Relaxed crystal structures

GdAg4Ir3(SO4)8 (C2/m), relaxed in r2SCAN:
{"group": "C2/m", "cell": {"a": 16.181, "b": 10.458, "c": 7.417, "beta": 92.39}, "sites": [["Ag", "2a", 0, 0, 0], ["Ag", "2b", 0, 0.5, 0], ["Ag", "4e", 0.25, 0.25, 0], ["Gd", "2c", 0, 0, 0.5], ["Ir", "2d", 0, 0.5, 0.5], ["Ir", "4f", 0.25, 0.25, 0.5], ["S", "4i", 0.1949, 0, 0.7242], ["S", "4i", 0.6806, 0, 0.7079], ["S", "8j", 0.4288, 0.2419, 0.7264], ["O", "4i", 0.1345, 0, 0.5715], ["O", "4i", 0.6254, 0, 0.5427], ["O", "8j", 0.3758, 0.2559, 0.5574], ["O", "4i", 0.1599, 0, 0.9002], ["O", "4i", 0.6407, 0, 0.8774], ["O", "8j", 0.3868, 0.2342, 0.8931], ["O", "8j", 0.0142, 0.1451, 0.2701], ["O", "8j", 0.517, 0.1254, 0.292], ["O", "8j", 0.2519, 0.3821, 0.2927], ["O", "8j", 0.2641, 0.1165, 0.2999]]}

EuAg3MgIr3(SO4)8 (C2/m), relaxed in r2SCAN:
{"group": "C2/m", "cell": {"a": 15.981, "b": 10.319, "c": 7.346, "beta": 94.08}, "sites": [["Eu", "2a", 0, 0, 0], ["Ag", "2b", 0, 0.5, 0], ["Ag", "4e", 0.25, 0.25, 0], ["Mg", "2c", 0, 0, 0.5], ["Ir", "2d", 0, 0.5, 0.5], ["Ir", "4f", 0.25, 0.25, 0.5], ["S", "4i", 0.185, 0, 0.7133], ["S", "4i", 0.6844, 0, 0.7157], ["S", "8j", 0.4358, 0.2504, 0.7178], ["O", "4i", 0.1259, 0, 0.5541], ["O", "4i", 0.6271, 0, 0.5483], ["O", "8j", 0.3766, 0.2489, 0.5537], ["O", "4i", 0.1476, 0, 0.8885], ["O", "4i", 0.6467, 0, 0.8879], ["O", "8j", 0.3997, 0.2571, 0.8933], ["O", "8j", 0.0077, 0.136, 0.2976], ["O", "8j", 0.5114, 0.1288, 0.2886], ["O", "8j", 0.259, 0.3815, 0.2902], ["O", "8j", 0.2594, 0.1179, 0.2924]]}

EuAg3MgIr3(SO4)8 (C2/m), relaxed in HSEsol:
{"group": "C2/m", "cell": {"a": 15.965, "b": 10.231, "c": 7.332, "beta": 92.75}, "sites": [["Eu", "2a", 0, 0, 0], ["Ag", "2b", 0, 0.5, 0], ["Ag", "4e", 0.25, 0.25, 0], ["Mg", "2c", 0, 0, 0.5], ["Ir", "2d", 0, 0.5, 0.5], ["Ir", "4f", 0.25, 0.25, 0.5], ["S", "4i", 0.1835, 0, 0.7109], ["S", "4i", 0.6815, 0, 0.7125], ["S", "8j", 0.4324, 0.2497, 0.7159], ["O", "4i", 0.1245, 0, 0.5562], ["O", "4i", 0.6249, 0, 0.5487], ["O", "8j", 0.3744, 0.2493, 0.5545], ["O", "4i", 0.1467, 0, 0.887], ["O", "4i", 0.6429, 0, 0.8843], ["O", "8j", 0.3948, 0.2547, 0.8904], ["O", "8j", 0.0115, 0.1365, 0.2987], ["O", "8j", 0.5152, 0.1284, 0.2928], ["O", "8j", 0.2612, 0.3816, 0.2955], ["O", "8j", 0.2631, 0.1179, 0.297]]}

GdAg4Ir3(SO4)8 (C2/m), relaxed in HSEsol:
{"group": "C2/m", "cell": {"a": 16.192, "b": 10.378, "c": 7.447, "beta": 90.13}, "sites": [["Ag", "2a", 0, 0, 0], ["Ag", "2b", 0, 0.5, 0], ["Ag", "4e", 0.25, 0.25, 0], ["Gd", "2c", 0, 0, 0.5], ["Ir", "2d", 0, 0.5, 0.5], ["Ir", "4f", 0.25, 0.25, 0.5], ["S", "4i", 0.19, 0, 0.719], ["S", "4i", 0.6761, 0, 0.7028], ["S", "8j", 0.4241, 0.2409, 0.7221], ["O", "4i", 0.1321, 0, 0.5692], ["O", "4i", 0.6229, 0, 0.5421], ["O", "8j", 0.3728, 0.2545, 0.5581], ["O", "4i", 0.152, 0, 0.893], ["O", "4i", 0.6338, 0, 0.8708], ["O", "8j", 0.3802, 0.2307, 0.8877], ["O", "8j", 0.0209, 0.1448, 0.2738], ["O", "8j", 0.521, 0.1263, 0.2984], ["O", "8j", 0.2573, 0.3824, 0.2983], ["O", "8j", 0.2692, 0.1162, 0.3059]]}

LiGdAg3Ir3(SO4)8 (C2), relaxed in r2SCAN:
{"group": "C2", "cell": {"a": 15.923, "b": 10.296, "c": 7.235, "beta": 93.11}, "sites": [["Gd", "2a", 0, 0.0334, 0], ["Ag", "2a", 0, 0.5157, 0], ["Ag", "4c", 0.2431, 0.2549, -0.0038], ["Li", "2b", 0, 1.0041, 0.5], ["Ir", "2b", 0, 0.5069, 0.5], ["Ir", "4c", 0.2507, 0.2487, 0.4951], ["S", "4c", 0.1767, -0.0015, 0.7087], ["S", "4c", 0.6833, -0.0029, 0.7144], ["S", "4c", 0.4286, 0.2463, 0.7349], ["S", "4c", 0.4393, 0.7506, 0.7231], ["O", "4c", 0.1197, 0.9941, 0.5487], ["O", "4c", 0.6275, -0.0004, 0.5437], ["O", "4c", 0.3766, 0.2497, 0.5579], ["O", "4c", 0.3763, 0.7481, 0.5678], ["O", "4c", 0.1371, -0.0015, 0.8885], ["O", "4c", 0.6437, -0.0141, 0.8875], ["O", "4c", 0.3842, 0.2107, 0.8964], ["O", "4c", 0.4071, 0.7344, 0.9089], ["O", "4c", 0.0006, 0.142, 0.296], ["O", "4c", 0.0278, 0.873, 0.2357], ["O", "4c", 0.5031, 0.1463, 0.2974], ["O", "4c", 0.5137, 0.8772, 0.2837], ["O", "4c", 0.2648, 0.3814, 0.2863], ["O", "4c", 0.2684, 0.6186, 0.2921], ["O", "4c", 0.2632, 0.1185, 0.2836], ["O", "4c", 0.2568, 0.8841, 0.3015]]}

NaGdAg3Ir3(SO4)8 (C2), relaxed in r2SCAN:
{"group": "C2", "cell": {"a": 16.048, "b": 10.379, "c": 7.296, "beta": 94.52}, "sites": [["Gd", "2a", 0, 0.0197, 0], ["Ag", "2a", 0, 0.5165, 0], ["Ag", "4c", 0.2518, 0.2475, 0.9997], ["Ir", "2b", 0, 0.0057, 0.5], ["Na", "2b", 0, 0.5075, 0.5], ["Ir", "4c", 0.2528, 0.2482, 0.4997], ["S", "4c", 0.182, 0.9998, 0.7063], ["S", "4c", 0.6911, 0.9953, 0.7208], ["S", "4c", 0.437, 0.2599, 0.737], ["S", "4c", 0.4346, 0.7455, 0.7367], ["O", "4c", 0.1268, 0.0015, 0.5343], ["O", "4c", 0.6325, 0.9923, 0.5621], ["O", "4c", 0.3789, 0.2481, 0.5691], ["O", "4c", 0.3736, 0.7446, 0.5759], ["O", "4c", 0.1382, 1.0008, 0.8732], ["O", "4c", 0.6601, 0.9915, 0.9022], ["O", "4c", 0.3996, 0.2763, 0.9108], ["O", "4c", 0.4036, 0.7017, 0.9122], ["O", "4c", 1.0006, 0.138, 0.2943], ["O", "4c", 0.0139, 0.8893, 0.2782], ["O", "4c", 0.5025, 0.1564, 0.2639], ["O", "4c", 0.521, 0.8663, 0.2486], ["O", "4c", 0.2649, 0.3805, 0.2929], ["O", "4c", 0.2614, 0.6151, 0.2933], ["O", "4c", 0.2557, 0.1184, 0.2855], ["O", "4c", 0.2493, 0.8797, 0.2887]]}

Ag4FeIr3(SO4)8 (C2/m), relaxed in r2SCAN:
{"group": "C2/m", "cell": {"a": 16.004, "b": 10.349, "c": 7.313, "beta": 92.49}, "sites": [["Ag", "2a", 0, 0, 0], ["Ag", "2b", 0, 0.5, 0], ["Ag", "4e", 0.25, 0.25, 0], ["Fe", "2c", 0, 0, 0.5], ["Ir", "2d", 0, 0.5, 0.5], ["Ir", "4f", 0.25, 0.25, 0.5], ["S", "4i", 0.1816, 0, 0.7173], ["S", "4i", 0.6822, 0, 0.7139], ["S", "8j", 0.4321, 0.2499, 0.7138], ["O", "4i", 0.1224, 0, 0.5573], ["O", "4i", 0.6266, 0, 0.5467], ["O", "8j", 0.3761, 0.2482, 0.5468], ["O", "4i", 0.1445, 0, 0.8936], ["O", "4i", 0.6427, 0, 0.8869], ["O", "8j", 0.3924, 0.2512, 0.8867], ["O", "8j", 0.0124, 0.1342, 0.3013], ["O", "8j", 0.5123, 0.1315, 0.2933], ["O", "8j", 0.263, 0.382, 0.2934], ["O", "8j", 0.2616, 0.1173, 0.2942]]}

LiGdAg2Ir2(SO4)6 (Cc), relaxed in r2SCAN:
{"group": "Cc", "cell": {"a": 8.06, "b": 15.405, "c": 14.344, "beta": 92.4}, "sites": [["Gd", "4a", 0.0049, 0.0237, -0.0002], ["Ag", "4a", -0.0172, 0.3489, 0.0043], ["Ag", "4a", 0.0071, 0.6807, -0.0071], ["Ir", "4a", -0.0025, -0.0007, 0.249], ["Li", "4a", -0.0018, 0.3326, 0.2498], ["Ir", "4a", -0.0001, 0.6675, 0.2506], ["S", "4a", 0.1324, 0.1679, 0.138], ["S", "4a", 0.1332, 0.8338, 0.1367], ["S", "4a", 0.1414, 0.5052, 0.1392], ["S", "4a", 0.8708, 0.8313, 0.3622], ["S", "4a", 0.8593, 0.1633, 0.3649], ["S", "4a", 0.8567, 0.4981, 0.3554], ["O", "4a", 0.2505, 0.1634, 0.2183], ["O", "4a", 0.1994, 0.139, 0.0484], ["O", "4a", 0.9972, 0.0981, 0.1532], ["O", "4a", 0.0514, 0.2514, 0.1325], ["O", "4a", 0.2614, 0.8325, 0.2085], ["O", "4a", 0.1808, 0.82, 0.0411], ["O", "4a", 0.049, 0.9257, 0.1328], ["O", "4a", -0.0044, 0.7709, 0.1583], ["O", "4a", 0.247, 0.4971, 0.2263], ["O", "4a", 0.2391, 0.4993, 0.0551], ["O", "4a", 0.0131, 0.4392, 0.1409], ["O", "4a", 0.0617, 0.595, 0.1368], ["O", "4a", 0.7387, 0.8363, 0.2936], ["O", "4a", 0.8306, 0.8512, 0.4595], ["O", "4a", 0.0061, 0.9003, 0.3449], ["O", "4a", 0.9557, 0.7445, 0.3641], ["O", "4a", 0.7471, 0.1697, 0.2803], ["O", "4a", 0.7803, 0.1717, 0.4532], ["O", "4a", 0.9334, 0.0688, 0.3661], ["O", "4a", 0.9949, 0.2237, 0.3518], ["O", "4a", 0.7488, 0.5017, 0.269], ["O", "4a", 0.7604, 0.5156, 0.4388], ["O", "4a", 0.9847, 0.5695, 0.3478], ["O", "4a", 0.944, 0.4157, 0.3632]]}

LiGdAg3Ir3(SO4)8 (P-1), relaxed in r2SCAN:
{"group": "P-1", "cell": {"a": 7.239, "b": 9.572, "c": 9.654, "alpha": 64.68, "beta": 88.79, "gamma": 86.57}, "sites": [["Li", "1a", 0, 0, 0], ["Ag", "1d", 0.5, 0, 0], ["Ag", "1f", 0.5, 0, 0.5], ["Ag", "1h", 0.5, 0.5, 0.5], ["Gd", "1e", 0.5, 0.5, 0], ["Ir", "1b", 0, 0, 0.5], ["Ir", "1c", 0, 0.5, 0], ["Ir", "1g", 0, 0.5, 0.5], ["S", "2i", 0.2118, 0.3151, 0.3218], ["S", "2i", 0.2122, 0.8183, 0.3213], ["S", "2i", 0.222, 0.3177, 0.825], ["S", "2i", 0.2345, 0.8075, 0.8139], ["O", "2i", 0.0401, 0.8743, 0.3759], ["O", "2i", 0.0488, 0.3773, 0.3741], ["O", "2i", 0.0506, 0.3696, 0.8816], ["O", "2i", 0.1037, 0.877, 0.8807], ["O", "2i", 0.1757, 0.154, 0.3469], ["O", "2i", 0.193, 0.8633, 0.158], ["O", "2i", 0.2021, 0.6331, 0.8675], ["O", "2i", 0.2052, 0.3734, 0.6541], ["O", "2i", 0.2167, 0.6395, 0.4049], ["O", "2i", 0.2231, 0.4074, 0.1451], ["O", "2i", 0.2233, 0.8826, 0.6407], ["O", "2i", 0.239, 0.1494, 0.8963], ["O", "2i", 0.3829, 0.8647, 0.3608], ["O", "2i", 0.3887, 0.3836, 0.8541], ["O", "2i", 0.3898, 0.3271, 0.3777], ["O", "2i", 0.431, 0.7963, 0.856]]}

LiGdAg3Ir3(SO4)8 (C2), relaxed in r2SCAN:
{"group": "C2", "cell": {"a": 15.993, "b": 10.321, "c": 7.419, "beta": 92.62}, "sites": [["Ag", "2a", 0, 0, 0], ["Li", "2a", 0, 0.5002, 0], ["Ag", "4c", 0.2461, 0.2073, 0.9943], ["Gd", "2b", 0, 0.5061, 0.5], ["Ir", "2b", 0, 0.9783, 0.5], ["Ir", "4c", 0.2415, 0.7107, 0.5034], ["S", "4c", 0.0637, 0.7313, 0.2549], ["S", "4c", 0.074, 0.2223, 0.2819], ["S", "4c", 0.1813, 0.9675, 0.7079], ["S", "4c", 0.1939, 0.456, 0.7304], ["O", "4c", -0.0027, 0.6217, 0.7732], ["O", "4c", 0.0097, 0.1153, 0.3044], ["O", "4c", 0.014, 0.8515, 0.2866], ["O", "4c", 0.0278, 0.347, 0.2853], ["O", "4c", 0.1111, 0.6951, 0.4307], ["O", "4c", 0.1132, 0.7457, 0.1], ["O", "4c", 0.1104, 0.2042, 0.1093], ["O", "4c", 0.1266, 0.9701, 0.5408], ["O", "4c", 0.1303, 0.4527, 0.5829], ["O", "4c", 0.1327, 0.2171, 0.4434], ["O", "4c", 0.1409, 0.9826, 0.8755], ["O", "4c", 0.162, 0.4505, 0.9091], ["O", "4c", 0.2276, 0.8401, 0.7097], ["O", "4c", 0.2422, 0.5814, 0.7137], ["O", "4c", 0.2474, 0.8436, 0.2946], ["O", "4c", 0.2464, 0.0731, 0.6927]]}
